Relaxed structures: R-3m RbLuO2(0001) on P63mc ZnO(0001)A

4 cells of RbLuO2(0001) on 4 of ZnO(0001)A, with [11-20] along [11-20]; the film is strained by −4.0% and −4.0% in the plane and +1.7% along its normal. The learned potential PET-MAD placed the film on the substrate, for up to three pairs of terminations. DFT then relaxed up to 6 Å on each side of the interface, with the rest of the substrate held and the rest of the film rigid, and the same atoms of each slab alone.

The interface (12 Lu, 60 O, 12 Rb and 36 Zn atoms), relaxed in r2SCAN+rVV10:
120
Lattice="6.4641 0 0 -3.232 5.5981 0 0 0 57.6" pbc="T T F"
O 1.612 0.902 6.649
O -0.032 3.749 6.654
O 3.259 3.75 6.652
Zn 0.236 2.005 7.231
Zn 2.99 2.005 7.227
Zn 1.613 4.393 7.221
Zn -1.618 4.667 7.158
O -0.012 1.861 9.17
O 3.242 1.861 9.166
O -1.617 4.666 9.207
O 1.615 4.678 9.163
Zn 1.615 0.912 9.806
Zn 4.846 0.931 9.809
Zn -0.019 3.743 9.805
Zn 3.249 3.742 9.804
O 1.616 0.933 11.776
O 4.848 0.933 11.776
O 0 3.732 11.776
O 3.232 3.732 11.776
Zn 0 1.866 12.401
Zn 3.232 1.866 12.401
Zn -1.616 4.665 12.401
Zn 1.616 4.665 12.401
O 0 1.866 14.377
O 3.232 1.866 14.377
O -1.616 4.665 14.377
O 1.616 4.665 14.377
Zn 1.616 0.933 15.002
Zn 4.848 0.933 15.002
Zn 0 3.732 15.002
Zn 3.232 3.732 15.002
O 1.616 0.933 16.977
O 4.848 0.933 16.977
O 0 3.732 16.977
O 3.232 3.732 16.977
Zn 0 1.866 17.603
Zn 3.232 1.866 17.603
Zn -1.616 4.665 17.603
Zn 1.616 4.665 17.603
O 0 1.866 19.578
O 3.232 1.866 19.578
O -1.616 4.665 19.578
O 1.616 4.665 19.578
Zn 1.616 0.933 20.204
Zn 4.848 0.933 20.204
Zn 0 3.732 20.204
Zn 3.232 3.732 20.204
O 1.616 0.933 22.179
O 4.848 0.933 22.179
O 0 3.732 22.179
O 3.232 3.732 22.179
Zn 0 1.866 22.805
Zn 3.232 1.866 22.805
Zn -1.616 4.665 22.805
Zn 1.616 4.665 22.805
O 0.053 1.833 24.796
O 3.177 1.832 24.796
O -1.616 4.726 24.796
O 1.613 4.664 24.773
Zn 4.847 0.968 25.303
Zn -0.033 3.711 25.304
Zn 3.261 3.713 25.294
Zn 1.614 0.932 25.64
O 4.846 0.916 27.276
O 0.01 3.736 27.276
O 3.213 3.739 27.263
Zn 1.612 4.664 27.485
O 1.613 0.931 27.761
Zn -0.155 1.951 28.142
Zn 3.377 1.958 28.121
Zn -1.627 4.488 28.123
O 4.84 2.8 29.251
Rb 4.171 1.334 31.691
Rb -0.634 4.085 31.691
O -0.611 2.218 33.631
O 1.01 5.015 33.64
O 2.698 2.174 33.704
O -2.144 4.969 33.696
Lu 5.906 0.321 34.713
Lu 1.055 3.123 34.724
Lu 2.66 0.33 34.832
Lu 4.274 3.13 34.834
O 1.025 1.272 35.935
O 2.642 4.074 35.936
O 4.302 1.248 35.972
O -0.549 4.048 35.976
Rb -0.568 2.193 38.061
Rb 2.664 2.193 38.061
Rb -2.184 4.992 38.061
Rb 1.048 4.992 38.061
O 2.663 0.327 40.179
O 5.895 0.327 40.179
O 1.047 3.126 40.179
O 4.279 3.126 40.179
Lu 1.048 1.259 41.339
Lu 4.28 1.259 41.339
Lu -0.568 4.059 41.339
Lu 2.664 4.059 41.339
O -0.569 2.193 42.498
O 2.663 2.193 42.498
O -2.185 4.992 42.498
O 1.047 4.992 42.498
Rb 2.664 0.327 44.615
Rb 5.896 0.327 44.615
Rb 1.048 3.126 44.615
Rb 4.28 3.126 44.615
O 1.069 1.247 46.705
O 4.262 1.268 46.675
O 2.685 4.046 46.705
O -0.586 4.067 46.675
Lu -0.558 2.186 47.843
Lu 1.058 4.985 47.843
Lu 2.656 2.196 47.94
Lu -2.193 4.995 47.94
O 5.862 0.345 49.003
O 1.014 3.144 49.003
O 2.705 0.302 49.066
O 4.321 3.101 49.066
Rb 4.351 1.218 50.972
Rb -0.497 4.017 50.972

The strained slab of R-3m RbLuO2(0001) alone (12 Lu, 24 O and 12 Rb atoms), relaxed in r2SCAN+rVV10:
48
Lattice="6.4641 0 0 -3.232 5.5981 0 0 0 33.6" pbc="T T F"
Rb 4.173 1.317 7.254
Rb -0.675 4.116 7.254
O -0.627 2.223 9.065
O 2.69 2.173 9.147
O -2.158 4.972 9.147
O 0.989 5.022 9.065
Lu 5.895 0.323 10.187
Lu 1.047 3.122 10.187
Lu 2.644 0.334 10.311
Lu 4.26 3.134 10.311
O 4.293 1.248 11.426
O 1.009 1.278 11.384
O -0.556 4.048 11.426
O 2.625 4.077 11.384
Rb -0.581 2.197 13.524
Rb 2.651 2.197 13.524
Rb -2.196 4.996 13.524
Rb 1.035 4.996 13.524
O 2.65 0.331 15.643
O 5.883 0.331 15.643
O 1.034 3.13 15.643
O 4.267 3.13 15.643
Lu 1.035 1.263 16.802
Lu 4.267 1.263 16.802
Lu -0.581 4.062 16.802
Lu 2.651 4.062 16.802
O -0.581 2.196 17.962
O 2.651 2.196 17.962
O -2.197 4.995 17.962
O 1.035 4.995 17.962
Rb 2.651 0.331 20.078
Rb 5.884 0.331 20.078
Rb 1.035 3.13 20.078
Rb 4.267 3.13 20.078
O 4.25 1.272 22.139
O -0.598 4.071 22.139
O 1.056 1.25 22.168
O 2.672 4.05 22.168
Lu -0.571 2.19 23.307
Lu 1.045 4.989 23.307
Lu 2.643 2.2 23.403
Lu -2.205 4.999 23.403
O 2.692 0.305 24.529
O 5.85 0.348 24.466
O 1.002 3.147 24.466
O 4.308 3.104 24.529
Rb 4.338 1.222 26.436
Rb -0.51 4.021 26.436

The interface (12 Lu, 60 O, 12 Rb and 36 Zn atoms), relaxed in r2SCAN+rVV10:
120
Lattice="6.4641 0 0 -3.232 5.5981 0 0 0 57.6" pbc="T T F"
Zn -1.612 2.805 6.936
O 4.848 1.049 7.768
O -0.094 3.686 7.77
O 3.323 3.683 7.772
O 1.618 0.936 7.852
Zn 1.617 4.669 8.173
Zn 0.112 1.801 8.544
Zn 3.119 1.805 8.542
Zn -1.618 4.797 8.547
O 1.617 4.664 10.247
O -0.005 1.868 10.489
O 3.227 1.868 10.49
O -1.617 4.663 10.491
Zn 4.846 0.889 11.038
Zn 0.038 3.752 11.039
Zn 3.193 3.752 11.04
Zn 1.614 0.933 11.082
O 1.616 0.933 13.024
O 4.848 0.933 13.024
O 0 3.732 13.024
O 3.232 3.732 13.024
Zn 0 1.866 13.65
Zn 3.232 1.866 13.65
Zn -1.616 4.665 13.65
Zn 1.616 4.665 13.65
O 0 1.866 15.625
O 3.232 1.866 15.625
O -1.616 4.665 15.625
O 1.616 4.665 15.625
Zn 1.616 0.933 16.25
Zn 4.848 0.933 16.25
Zn 0 3.732 16.25
Zn 3.232 3.732 16.25
O 1.616 0.933 18.226
O 4.848 0.933 18.226
O 0 3.732 18.226
O 3.232 3.732 18.226
Zn 0 1.866 18.851
Zn 3.232 1.866 18.851
Zn -1.616 4.665 18.851
Zn 1.616 4.665 18.851
O 0 1.866 20.827
O 3.232 1.866 20.827
O -1.616 4.665 20.827
O 1.616 4.665 20.827
Zn 1.616 0.933 21.452
Zn 4.848 0.933 21.452
Zn 0 3.732 21.452
Zn 3.232 3.732 21.452
O 1.616 0.933 23.428
O 4.848 0.933 23.428
O 0 3.732 23.428
O 3.232 3.732 23.428
Zn 0 1.866 24.053
Zn 3.232 1.866 24.053
Zn -1.616 4.665 24.053
Zn 1.616 4.665 24.053
O -0.022 1.863 26.05
O 3.256 1.862 26.05
O 1.617 4.677 26.001
O -1.616 4.653 26.084
Zn 1.616 0.957 26.53
Zn 4.849 0.877 26.737
Zn 0.071 3.734 26.677
Zn 3.162 3.733 26.676
O 1.616 0.965 28.634
Zn -1.617 4.648 28.633
O 4.85 0.933 28.707
O 3.209 3.75 28.655
O 0.023 3.753 28.656
Zn -0.034 1.905 28.924
Zn 3.267 1.902 28.924
Rb 1.631 4.679 31.207
Rb -1.599 4.586 31.51
O 0.015 3.647 33.308
O 3.252 3.647 33.308
O 1.633 0.759 33.372
O 4.865 0.767 33.364
Lu 1.634 2.662 34.378
Lu 4.866 2.654 34.414
Lu 0.024 5.475 34.505
Lu 3.243 5.475 34.505
O 0.02 1.76 35.61
O 3.248 1.76 35.611
O -1.598 4.514 35.647
O 1.634 4.51 35.643
Rb 1.633 0.803 37.734
Rb 4.865 0.803 37.734
Rb 0.017 3.602 37.734
Rb 3.249 3.602 37.734
O 1.633 2.669 39.852
O 4.865 2.669 39.852
O 0.016 5.469 39.852
O 3.249 5.469 39.852
Lu 0.016 1.736 41.011
Lu 3.248 1.736 41.011
Lu -1.6 4.535 41.011
Lu 1.632 4.535 41.011
O 1.632 0.803 42.171
O 4.864 0.803 42.171
O 0.016 3.602 42.171
O 3.248 3.602 42.171
Rb 1.633 2.669 44.287
Rb 4.865 2.669 44.287
Rb 0.017 5.468 44.287
Rb 3.249 5.468 44.287
O -1.601 4.554 46.348
O 1.631 4.554 46.348
O 0.016 1.711 46.378
O 3.248 1.711 46.378
Lu 0.016 3.59 47.516
Lu 3.248 3.59 47.516
Lu 1.631 0.811 47.613
Lu 4.863 0.811 47.613
O 1.631 2.707 48.676
O 4.863 2.707 48.676
O 0.015 5.42 48.738
O 3.247 5.42 48.738
Rb -1.6 4.452 50.645
Rb 1.632 4.452 50.645
